Relaxed crystal structures

SmVB4 (Pbam), relaxed in r2SCAN:
{"group": "Pbam", "cell": {"a": 6.061, "b": 11.734, "c": 3.505}, "sites": [["Sm", "4g", 0.1231, 0.1516, 0], ["V", "4g", 0.125, 0.4182, 0], ["B", "4h", 0.282, 0.3155, 0.5], ["B", "4h", 0.361, 0.4671, 0.5], ["B", "4h", 0.3867, 0.0465, 0.5], ["B", "4h", 0.4764, 0.1902, 0.5]]}
